Relaxed structures from a DFT study of these cases:
- an O vacancy with added S near the interface of amorphous Al2O3 on amorphous InGaZnO4
- an O vacancy near the interface of amorphous Al2O3 on amorphous InGaZnO4

They can include metastable forms and reference structures, such as a clean host or a free molecule. Learned potentials proposed many of the starting structures, and made any amorphous part.

A periodic cell (Al52Ga20In20O157SZn20, charge +2), relaxed in r2SCAN:
270
Lattice="11 0 0 0 11 0 0 0 25.6374" pbc="T T T"
O 0.337 9.584 0.053
Ga 8.523 3.832 0.196
S 10.077 8.432 0.231
O 7.314 9.495 0.273
In 2.707 3.983 0.475
Zn 3.533 0.537 0.69
Zn 6.947 0.308 0.754
O 6.102 7.243 0.867
O 1.701 7.653 0.942
O 9.212 5.423 1.058
In 3.864 7.548 1.051
O 5.826 3.198 1.193
Ga 5.85 5.244 1.151
O 4.014 5.444 1.217
In 0.214 6.162 1.234
O 0.214 0.823 1.496
O 3.343 9.764 1.538
O 2.957 2.193 1.602
Zn 0.031 2.843 1.556
O 9.095 2.772 1.601
Zn 1.47 9.479 1.848
In 7.751 8.694 2.089
O 1.028 4.379 2.154
O 5.664 0.337 2.347
O 8.504 10.672 2.492
Ga 5.778 2.138 2.633
Ga 10.224 0.165 2.889
Zn 8.53 5.561 2.926
O 6.451 5.45 2.965
O 9.08 7.472 3.046
O 4.302 7.657 3.126
Ga 2.767 2.011 3.421
O 0.278 9.629 3.382
In 4.317 9.857 3.425
Zn 8.861 2.766 3.527
O 0.855 6.711 3.462
O 6.389 9.14 3.746
O 7.112 2.103 3.916
O 4.5 2.681 3.883
Ga 1.29 4.843 3.94
O 2.834 0.286 3.989
Ga 10.548 7.95 4.032
Zn 4.938 4.652 4.051
Zn 2.757 7.131 4.182
O 10.063 1.309 4.341
O 9.354 4.451 4.317
In 7.363 10.985 4.279
O 1.568 2.97 4.404
In 5.997 7.177 4.439
O 3.122 5.218 4.489
Zn 1.542 10.171 4.942
O 2.929 8.828 5.063
O 7.718 6.785 5.458
Ga 5.52 2.346 5.552
O 6.049 4.131 5.632
O 8.676 10.029 5.594
Zn 10.985 3.042 5.652
O 6.088 0.618 5.804
O 0.807 4.976 5.815
O 10.633 8.12 5.82
In 8.287 4.846 6.072
O 4.877 6.802 6.167
In 2.682 4.051 6.369
In 9.758 0.565 6.455
O 3.925 2.284 6.572
O 0.804 10.742 6.671
O 9.41 2.674 6.761
Zn 0.266 6.524 6.812
In 8.65 8.191 6.77
In 3.73 8.282 6.981
Zn 2.55 0.918 7.151
O 1.282 2.59 7.191
Zn 5.583 5.383 7.406
O 3.998 10.363 7.352
O 9.467 6.219 7.491
O 1.692 7.687 7.629
In 6.242 10.821 7.722
O 7.355 4.45 7.894
O 6.966 8.84 7.876
Ga 0.738 9.295 7.875
O 3.899 4.487 7.997
O 8.353 0.445 8.09
O 5.98 1.881 8.528
In 8.025 2.556 8.507
Ga 4.294 2.71 8.531
O 10.031 9.017 8.577
In 0.258 3.081 8.932
O 3.2 1.193 9.108
Zn 8.521 5.497 9.09
O 4.107 8.328 9.102
O 5.83 6.12 9.273
Ga 3.765 10.216 9.265
O 10.856 1.082 9.416
O 1.834 9.761 9.354
O 9.422 3.766 9.632
Zn 2.196 7.612 9.632
In 6.222 8.135 9.693
O 5.575 10.454 9.851
O 1.752 3.889 10.05
In 9.251 10.934 9.966
Zn 1.522 0.507 10.122
Ga 9.95 7.888 10.131
O 8.275 7.067 10.232
O 4.552 3.386 10.36
Ga 4.663 5.264 10.379
O 0.449 6.905 10.375
Zn 6.006 1.358 10.521
O 7.976 1.534 10.553
O 3.161 6.386 10.793
Ga 2.919 2.953 11.229
O 9.74 9.387 11.259
In 1.24 5.318 11.611
O 2.134 1.369 11.676
In 9.146 2.831 11.742
O 3.378 9.369 11.783
O 5.886 8.488 11.938
O 5.424 5.931 12.027
Zn 7.526 6.29 11.983
Ga 4.209 7.511 11.965
O 5.157 1.264 12.232
O 10.93 3.688 12.232
Zn 5.014 10.349 12.32
O 8.103 4.54 12.383
O 2.875 4.192 12.551
O 10.101 1.059 12.718
Ga 0.918 1.256 13.032
Ga 9.81 8.965 13.068
O 8.315 7.772 13.193
Ga 2.3 9.142 13.293
Zn 4.366 4.893 13.45
O 0.56 8.284 13.362
O 3.253 7.377 13.499
O 0.653 5.598 13.642
Ga 5.927 2.048 13.667
O 7.788 2.187 13.714
Ga 6.706 8.462 13.743
O 1.524 10.752 13.896
O 5.887 3.848 14.046
Al 0.062 3.994 14.025
O 6.27 10.218 14.021
Al 7.759 4.067 14.05
O 0.975 2.507 14.325
Al 0.696 7.002 14.605
O 9.515 9.962 14.564
In 9.327 1.102 14.768
O 9.449 3.789 14.827
O 7.5 5.592 15.026
O 3.153 9.266 15.081
O 5.778 7.624 15.207
O 4.155 5.721 15.332
Al 3.676 7.535 15.303
O 5.345 1.465 15.362
O 10.248 7.254 15.555
Al 1.97 10.456 15.624
Al 6.222 10.951 15.629
O 2.003 6.809 15.739
O 3.096 3.421 15.804
Al 5.86 5.696 15.814
Al 2.463 5.067 16.05
Al 8.7 6.501 16.01
Al 9.869 8.986 16.009
Al 1.432 2.538 16.064
O 0.682 4.28 16.078
O 7.859 0.341 16.197
O 2.27 1.013 16.289
O 8.238 8.252 16.347
Al 4.631 2.791 16.384
O 0.498 9.674 16.358
O 10.568 1.899 16.497
Al 9.87 3.614 16.665
O 5.785 4.121 16.788
O 5.596 9.776 16.776
Al 6.559 8.227 16.902
O 8.124 2.842 17.227
O 8.994 5.183 17.178
O 4.011 7.696 17.251
O 6.697 6.394 17.369
Al 7.344 4.363 17.61
Al 7.946 1.186 17.746
O 2.759 10.18 17.688
O 2.54 5.229 17.821
Al 4.231 9.347 17.788
O 4.319 1.949 17.897
O 1.577 2.596 18.048
Al 2.664 1.069 18.113
Al 1.018 9.589 18.065
Al 2.782 6.891 18.269
O 10.355 3.546 18.542
O 6.53 0.574 18.639
Al 10.925 1.815 18.608
O 1.421 7.949 18.561
O 10.245 9.099 18.571
O 9.362 0.844 18.744
Al 1.234 4.304 18.662
O 6.805 8.51 18.693
O 0.912 0.226 18.815
O 0.212 5.726 19.08
Al 7.294 6.808 19.115
O 7.561 4.729 19.346
Al 9.522 5.049 19.316
O 9.019 6.838 19.349
Al 10.758 7.452 19.303
Al 5.138 1.534 19.423
O 4.624 9.393 19.575
Al 9.547 10.332 19.627
Al 6.455 10.001 19.731
O 3.589 6.727 19.842
O 3.391 0.903 19.879
O 2.088 4.185 20.302
O 6.057 6.4 20.34
O 6.002 2.837 20.422
O 0.522 1.952 20.453
O 8.054 10.221 20.48
Al 4.942 7.79 20.584
Al 1.054 0.233 20.68
Al 6.231 4.655 20.769
O 2.145 9.768 20.832
O 5.632 0.364 20.885
Al 3.825 10.482 20.921
Al 3.084 5.478 20.983
O 0.157 7.537 21.032
O 10.526 10.399 21.045
O 9.747 4.815 21.123
O 6.283 8.779 21.39
Al 1.429 3.018 21.463
Al 6.616 1.685 21.707
O 4.5 4.644 21.71
Al 1.771 8.161 21.683
Al 0.186 5.838 21.861
O 3.752 8.217 21.895
O 1.979 6.327 22.045
Al 7.667 9.588 22.072
O 8.3 2.226 22.22
O 7.235 4.779 22.325
Al 8.841 3.946 22.355
O 1.076 0.453 22.517
O 2.791 2.43 22.512
O 0.631 4.072 22.59
Al 10.727 10.219 22.803
O 3.924 10.909 22.758
Al 4.238 3.349 22.901
O 9.171 9.108 22.887
O 7.171 0.109 23.029
O 5.659 2.277 23.104
Al 2.531 0.834 23.311
O 0.922 8.814 23.262
O 10.409 6.203 23.419
Al 4.429 8.028 23.461
Al 5.437 10.95 23.709
Al 8.469 1.26 23.753
Al 6.835 5.723 23.764
Al 9.504 7.609 23.756
O 5.418 6.684 23.9
O 5.605 9.223 24.037
O 10.014 0.446 24.115
O 9.352 3.84 24.105
Al 0.141 4.21 24.25
O 7.867 7.13 24.192
O 4.2 3.522 24.656
O 3.243 8.17 24.698
Al 1.552 8.423 24.881
O 2.078 0.474 24.957
Al 6.604 8.125 25.021
O 7.561 1.912 25.139
Al 5.781 2.625 25.06
O 5.185 0.839 25.233
O 0.5 2.691 25.22
O 6.848 4.611 25.179
O 1.215 5.207 25.238
Al 0.368 0.897 25.324

A periodic cell (Al52Ga20In20O157SZn20, charge +2), relaxed in r2SCAN:
270
Lattice="11 0 0 0 11 0 0 0 25.6374" pbc="T T T"
O 7.603 9.482 0.207
O 0.224 9.866 0.203
In 2.753 3.91 0.471
O 5.863 7.173 0.584
Zn 3.536 0.542 0.7
S 9.221 5.941 0.733
Zn 6.605 10.924 0.822
In 3.792 7.614 1.036
O 1.523 7.836 0.972
O 5.821 3.207 1.121
Ga 5.783 5.292 1.094
O 3.918 5.46 1.264
In 9.373 9.223 1.257
Zn 10.977 2.968 1.445
In 0.564 6.105 1.409
O 9.092 3.537 1.487
O 0.181 1.03 1.574
O 3.042 2.185 1.64
O 3.35 9.799 1.59
Zn 1.47 9.723 1.841
O 5.545 0.37 2.301
O 1.1 4.301 2.292
Ga 5.867 2.153 2.577
O 8.776 10.735 2.588
O 9.499 7.848 2.847
O 6.457 5.595 2.881
Ga 10.404 0.426 3.121
O 4.402 7.762 3.083
Zn 8.487 6.124 3.16
Zn 8.857 3.047 3.421
Ga 2.933 2.069 3.464
O 1.063 6.72 3.537
O 0.454 9.838 3.495
In 4.349 9.935 3.507
O 7.287 2.033 3.709
O 4.675 2.735 3.896
Zn 5.049 4.77 4.039
O 2.95 0.374 4.112
Ga 1.375 4.819 4.063
Ga 10.821 8.074 4.056
O 9.332 4.702 4.232
Zn 2.939 7.136 4.236
O 10.127 1.73 4.323
In 7.617 0.017 4.418
In 6.093 7.435 4.365
O 6.178 9.506 4.408
O 1.789 2.98 4.523
O 3.219 5.239 4.577
Zn 1.685 10.235 5.038
O 7.949 6.962 5.12
O 3.009 8.828 5.125
Ga 5.679 2.442 5.581
O 6.205 4.222 5.556
Zn 0.116 2.768 5.688
O 10.814 8.123 5.843
O 8.983 10.208 5.793
O 0.81 4.872 5.885
In 8.302 5.005 5.997
O 6.649 0.987 6.05
O 5.087 6.814 6.117
In 2.758 4.007 6.396
O 4.099 2.292 6.592
In 8.774 8.273 6.721
Zn 0.321 6.471 6.803
O 1.002 10.705 6.781
In 3.929 8.269 6.971
Zn 2.738 0.88 7.139
O 9.705 2.532 7.128
In 9.953 0.408 7.197
O 1.459 2.506 7.225
Zn 5.651 5.386 7.4
O 9.449 6.277 7.411
O 4.198 10.361 7.359
O 1.859 7.547 7.61
O 7.441 4.45 7.814
O 7.015 8.806 7.792
Ga 0.911 9.142 7.814
In 6.361 10.838 7.776
O 3.982 4.495 8.016
O 8.335 0.369 8.534
O 10.181 8.947 8.457
In 8.022 2.572 8.569
Ga 4.34 2.705 8.563
O 6.008 1.9 8.651
In 0.217 3.07 8.824
Zn 8.53 5.548 9.049
O 3.286 1.143 9.115
O 4.218 8.283 9.089
O 10.852 0.993 9.3
O 5.927 6.08 9.29
O 1.953 9.691 9.327
Ga 3.863 10.17 9.277
Zn 2.258 7.556 9.61
O 9.439 3.857 9.667
In 6.321 8.136 9.662
O 5.644 10.412 9.919
Zn 1.569 0.477 9.992
O 1.66 3.904 10.025
Ga 9.993 7.961 10.068
O 8.315 7.116 10.209
O 4.489 3.389 10.396
Ga 4.684 5.258 10.351
O 0.462 6.929 10.367
In 9.294 0.227 10.522
Zn 5.963 1.389 10.581
O 7.885 1.789 10.7
O 3.178 6.352 10.789
Ga 2.826 2.982 11.205
O 9.755 9.367 11.283
O 2.066 1.367 11.592
In 1.193 5.335 11.622
In 9.136 3.074 11.727
O 3.403 9.324 11.784
O 5.409 5.887 12.027
Zn 7.484 6.369 11.972
Ga 4.225 7.475 11.973
O 5.918 8.424 11.971
O 5.134 1.216 12.281
O 10.976 3.638 12.294
Zn 5.048 10.299 12.3
O 10.051 1.008 12.45
O 8.103 4.667 12.479
O 2.786 4.166 12.585
Ga 0.854 1.218 12.938
Ga 9.804 8.914 13.083
O 8.304 7.765 13.243
Ga 2.29 9.103 13.272
Zn 4.333 4.843 13.425
O 0.544 8.257 13.387
O 3.238 7.342 13.492
O 0.551 5.594 13.643
Ga 5.928 2.006 13.693
O 7.795 2.185 13.749
Ga 6.685 8.436 13.795
O 1.481 10.727 13.832
O 5.861 3.81 14.032
O 6.259 10.193 14.05
Al 0.038 3.973 14.097
Al 7.714 4.074 14.092
O 0.735 2.332 14.359
O 9.508 9.994 14.54
Al 0.638 6.979 14.63
In 9.306 1.114 14.792
O 9.397 3.785 14.866
O 7.436 5.576 15.073
O 3.072 9.228 15.081
O 5.716 7.595 15.227
O 4.102 5.675 15.326
Al 3.619 7.499 15.305
O 5.326 1.438 15.386
O 10.191 7.256 15.578
Al 1.881 10.426 15.579
O 1.956 6.759 15.734
Al 6.187 10.917 15.661
O 3.031 3.356 15.777
Al 5.793 5.683 15.84
O 0.652 4.228 16.006
Al 2.433 5.02 16.042
Al 8.645 6.491 16.035
Al 9.799 8.996 16.005
Al 1.361 2.476 16.074
O 7.832 0.302 16.22
O 2.195 0.956 16.293
O 8.167 8.252 16.327
Al 4.569 2.746 16.394
O 0.429 9.666 16.364
O 10.491 1.868 16.552
Al 9.781 3.575 16.695
O 5.709 4.095 16.797
O 5.526 9.741 16.785
Al 6.5 8.205 16.923
O 8.052 2.812 17.239
O 8.938 5.16 17.198
O 3.947 7.653 17.258
O 6.643 6.371 17.385
Al 7.273 4.339 17.611
O 2.699 10.141 17.72
Al 7.881 1.15 17.772
O 2.482 5.188 17.815
Al 4.166 9.303 17.809
O 4.244 1.893 17.895
O 1.516 2.563 18.048
Al 2.593 1.011 18.129
Al 0.961 9.564 18.077
Al 2.718 6.853 18.288
O 10.301 3.521 18.541
O 6.467 0.509 18.646
Al 10.855 1.782 18.622
O 1.357 7.917 18.555
O 10.188 9.076 18.593
Al 1.17 4.277 18.667
O 6.763 8.485 18.7
O 0.836 0.2 18.833
O 9.285 0.82 18.786
O 0.143 5.711 19.034
Al 7.226 6.784 19.136
O 7.496 4.694 19.34
Al 9.464 5.033 19.301
Al 10.701 7.428 19.315
Al 5.058 1.45 19.418
O 8.953 6.813 19.369
O 4.564 9.323 19.591
Al 9.474 10.296 19.652
Al 6.389 9.942 19.766
O 3.338 0.821 19.885
O 3.503 6.705 19.878
O 1.983 4.181 20.304
O 5.968 6.353 20.321
O 5.941 2.764 20.36
O 0.442 1.924 20.467
O 7.993 10.133 20.512
Al 4.863 7.738 20.648
Al 0.952 0.202 20.715
Al 6.13 4.586 20.703
O 2.015 9.732 20.83
O 5.575 0.292 20.896
Al 3.723 10.368 20.947
Al 3.008 5.445 21.005
O 9.717 4.761 21.098
O 0.093 7.489 21.051
O 10.422 10.373 21.093
O 6.222 8.713 21.423
Al 1.36 2.993 21.462
O 4.413 4.514 21.602
Al 6.538 1.636 21.656
Al 1.682 8.15 21.734
Al 0.149 5.793 21.877
O 3.668 8.326 21.914
O 8.221 2.139 22.142
O 1.94 6.33 22.076
Al 7.633 9.477 22.103
O 7.135 4.693 22.237
Al 8.74 3.879 22.256
O 1.002 0.415 22.55
O 2.728 2.373 22.466
O 0.641 4.076 22.602
Al 4.174 3.28 22.846
Al 10.631 10.18 22.849
O 3.856 10.869 22.772
O 9.114 9.004 22.997
O 7.119 0.003 23.052
O 5.6 2.217 23.065
Al 2.469 0.814 23.311
O 0.813 8.829 23.324
O 10.355 6.115 23.432
O 5.014 6.423 23.509
Al 4.284 7.963 23.507
Al 6.545 5.695 23.585
Al 8.403 1.189 23.683
Al 5.385 10.838 23.67
Al 9.329 7.427 23.797
O 9.308 3.761 23.959
O 7.587 7.094 23.953
O 9.925 0.406 24.114
O 5.535 9.118 24.135
Al 0.085 4.204 24.245
O 4.127 3.403 24.613
O 3.087 8.252 24.732
O 2.084 0.501 24.98
O 7.526 1.949 25.042
Al 5.711 2.555 25.001
O 6.689 4.609 25.025
Al 1.4 8.687 24.98
Al 6.699 8.175 25.085
O 5.201 0.745 25.204
O 0.392 2.632 25.169
O 1.236 5.101 25.295
Al 0.326 0.804 25.379
Ga 8.271 3.636 25.501
O 9.562 7.495 25.624

A periodic cell (Al52Ga20In20O157SZn20), relaxed in r2SCAN:
270
Lattice="11 0 0 0 11 0 0 0 25.6374" pbc="T T T"
O 7.464 9.583 0.32
Ga 8.301 3.685 0.384
In 2.652 3.942 0.548
O 5.784 7.15 0.577
Zn 6.777 0.343 0.654
Zn 3.591 0.503 0.687
O 10.914 10.629 0.856
O 1.494 7.676 1.016
Ga 5.758 5.291 1.098
In 3.691 7.548 1.095
O 5.941 3.245 1.154
O 9.057 5.184 1.265
O 3.9 5.399 1.325
In 9.238 9.356 1.376
In 10.97 6.208 1.508
O 3.274 9.757 1.534
O 9.11 2.519 1.625
Zn 1.363 9.58 1.598
O 3.317 2.225 1.653
Zn 10.94 2.97 1.781
O 5.5 0.351 2.139
O 1.081 4.491 2.146
O 0.853 1.422 2.509
Ga 5.48 2.144 2.541
O 9.559 7.6 2.728
O 8.847 10.772 2.798
O 6.4 5.601 2.894
Zn 8.419 5.8 3.073
O 4.369 7.755 3.096
Ga 10.541 0.395 3.256
Ga 2.54 1.918 3.336
In 4.314 9.937 3.419
Zn 8.687 2.763 3.531
O 0.463 9.712 3.508
O 1.001 6.724 3.603
O 6.954 2.002 3.772
O 4.47 2.775 3.945
Zn 4.988 4.728 4.015
Ga 1.413 4.902 4.01
Ga 10.735 8.04 4.085
O 3.002 0.378 4.22
Zn 2.877 7.184 4.232
O 9.28 4.423 4.29
In 6.09 7.398 4.357
O 6.113 9.479 4.361
In 7.509 10.994 4.428
O 1.702 3.086 4.481
O 3.212 5.303 4.598
O 9.994 1.461 4.703
Zn 1.678 10.188 5.018
O 7.96 6.891 5.096
O 3.008 8.822 5.162
Ga 5.678 2.416 5.455
Zn 0.03 2.977 5.642
O 6.175 4.227 5.553
O 8.813 10.075 5.79
O 0.816 4.929 5.886
O 10.74 8.12 5.875
In 8.266 4.955 6.017
O 6.695 1.025 6.114
O 5.122 6.854 6.154
In 2.765 3.98 6.338
O 4.131 2.287 6.597
O 0.918 10.726 6.743
In 9.855 0.549 6.802
Zn 0.312 6.493 6.827
In 8.73 8.213 6.763
In 3.91 8.277 6.981
Zn 2.726 0.9 7.075
O 9.692 2.674 7.145
O 1.445 2.515 7.179
Zn 5.623 5.37 7.369
O 9.423 6.236 7.434
O 4.216 10.375 7.353
O 1.81 7.609 7.636
O 7.387 4.438 7.848
Ga 0.833 9.206 7.829
In 6.394 10.844 7.788
O 7.009 8.814 7.859
O 3.957 4.497 8.006
O 8.429 0.413 8.415
Ga 4.361 2.703 8.52
O 10.14 8.909 8.518
In 8.03 2.569 8.567
O 6.023 1.887 8.693
In 0.212 3.095 8.787
O 3.287 1.16 9.092
Zn 8.492 5.53 9.064
O 4.189 8.313 9.104
Ga 3.855 10.21 9.243
O 5.901 6.099 9.279
O 1.933 9.735 9.32
O 10.887 1.098 9.409
Zn 2.234 7.611 9.616
O 9.421 3.86 9.689
In 6.285 8.135 9.685
Zn 1.59 0.525 9.991
O 1.651 3.921 10.016
O 5.626 10.419 9.957
Ga 9.97 7.936 10.104
O 8.296 7.093 10.241
Ga 4.655 5.264 10.313
In 9.335 0.179 10.406
O 4.494 3.398 10.375
O 0.463 6.95 10.423
Zn 5.973 1.407 10.595
O 7.92 1.707 10.703
O 3.166 6.371 10.775
Ga 2.831 2.998 11.172
O 9.734 9.367 11.308
O 2.12 1.377 11.611
In 1.202 5.345 11.613
In 9.159 3.03 11.706
O 3.398 9.315 11.79
O 5.4 5.888 12.01
Zn 7.476 6.335 11.966
Ga 4.212 7.471 11.969
O 5.911 8.424 11.979
Zn 5.059 10.302 12.237
O 5.143 1.221 12.29
O 10.97 3.671 12.285
O 10.071 1.012 12.531
O 8.093 4.623 12.451
O 2.8 4.181 12.559
Ga 0.888 1.245 12.937
Ga 9.804 8.905 13.103
O 8.31 7.739 13.252
Ga 2.295 9.108 13.271
Zn 4.345 4.838 13.403
O 0.553 8.266 13.409
O 3.233 7.339 13.497
Ga 5.936 2.007 13.7
O 0.601 5.608 13.662
O 7.797 2.186 13.775
Ga 6.696 8.443 13.778
O 1.509 10.745 13.828
O 5.867 3.814 14.034
O 6.289 10.201 14.039
Al 0.068 3.99 14.074
Al 7.733 4.064 14.077
O 0.864 2.409 14.322
O 9.516 9.95 14.578
In 9.322 1.064 14.738
Al 0.666 6.991 14.653
O 9.43 3.82 14.839
O 7.452 5.573 15.053
O 3.105 9.238 15.074
O 5.723 7.597 15.207
O 4.116 5.682 15.316
Al 3.644 7.508 15.297
O 5.34 1.435 15.394
O 10.225 7.254 15.618
Al 1.927 10.452 15.559
Al 6.214 10.916 15.652
O 3.063 3.37 15.785
Al 5.809 5.685 15.815
O 1.984 6.773 15.763
O 0.681 4.238 16.039
Al 2.464 5.029 16.048
Al 8.662 6.49 16.011
Al 1.391 2.489 16.051
Al 9.829 8.995 16.076
O 7.857 0.295 16.206
O 2.244 0.978 16.284
O 8.178 8.237 16.316
O 0.484 9.682 16.329
Al 4.593 2.75 16.392
O 10.516 1.858 16.462
Al 9.798 3.555 16.649
O 5.724 4.1 16.775
O 5.544 9.739 16.767
Al 6.512 8.201 16.905
O 8.065 2.816 17.211
O 8.932 5.15 17.178
O 3.971 7.66 17.262
O 6.638 6.379 17.361
Al 7.272 4.336 17.593
Al 7.909 1.156 17.746
O 2.746 10.171 17.71
O 2.534 5.183 17.829
Al 4.196 9.309 17.806
O 4.279 1.937 17.915
O 1.536 2.566 18.046
Al 1.01 9.589 18.03
Al 2.638 1.042 18.122
Al 2.723 6.867 18.269
O 10.321 3.5 18.472
O 1.369 7.946 18.497
O 10.172 9.089 18.468
O 6.478 0.538 18.594
Al 10.89 1.783 18.636
Al 1.144 4.298 18.593
O 9.328 0.826 18.743
O 6.773 8.497 18.679
O 0.861 0.196 18.808
O 0.109 5.745 18.798
Al 7.218 6.785 19.119
Al 9.46 5.04 19.17
Al 10.706 7.431 19.206
O 7.488 4.738 19.305
O 8.954 6.832 19.34
Al 5.121 1.514 19.441
O 4.579 9.344 19.584
Al 9.512 10.299 19.609
Al 6.398 9.98 19.719
O 3.323 0.886 19.882
O 3.433 6.754 19.901
O 1.807 4.273 20.334
O 5.946 6.376 20.297
O 6.029 2.788 20.399
O 8.006 10.222 20.441
O 0.463 1.885 20.468
Al 1.023 0.165 20.683
Al 6.167 4.609 20.736
Al 4.867 7.764 20.669
O 5.572 0.352 20.841
O 2.108 9.709 20.785
O 9.827 4.65 20.886
O 0.176 7.421 20.925
Al 3.781 10.457 20.91
Al 2.967 5.461 20.998
O 10.505 10.297 21.028
O 6.23 8.78 21.396
Al 1.292 3.003 21.478
O 4.364 4.502 21.509
Al 0.107 5.737 21.725
Al 1.74 8.125 21.699
Al 6.604 1.677 21.787
O 3.672 8.229 21.961
Al 7.584 9.673 22.05
O 8.289 2.338 22.218
O 7.234 4.837 22.23
O 1.874 6.248 22.158
Al 8.903 4.16 22.333
O 1.076 0.328 22.516
O 2.685 2.442 22.499
O 0.463 3.989 22.666
O 3.882 10.909 22.725
O 9.07 9.099 22.831
Al 10.705 10.108 22.82
Al 4.137 3.397 22.881
O 6.98 0.114 22.965
O 9.789 5.934 22.98
O 5.638 2.48 23.076
Al 2.503 0.83 23.301
O 0.862 8.637 23.269
O 5.037 6.269 23.391
Al 9.122 7.454 23.459
Al 4.288 7.789 23.534
Al 6.601 5.7 23.652
Al 5.356 10.79 23.698
Al 8.733 1.749 23.839
O 7.476 7.216 24.001
O 10.062 0.574 24.074
O 9.344 3.562 24.202
O 5.388 9.081 24.203
Al 0.09 4.118 24.36
O 4.066 3.521 24.655
O 3.034 7.679 24.697
Al 1.302 7.443 24.758
O 2.096 0.596 24.973
Al 5.736 2.694 24.968
O 5.15 0.857 25.101
O 7.515 1.955 25.139
O 6.765 4.613 25.071
O 0.981 5.5 25.075
Al 6.624 8.259 25.193
Al 0.385 0.898 25.342
O 0.611 2.759 25.443
S 10.067 7.78 25.383
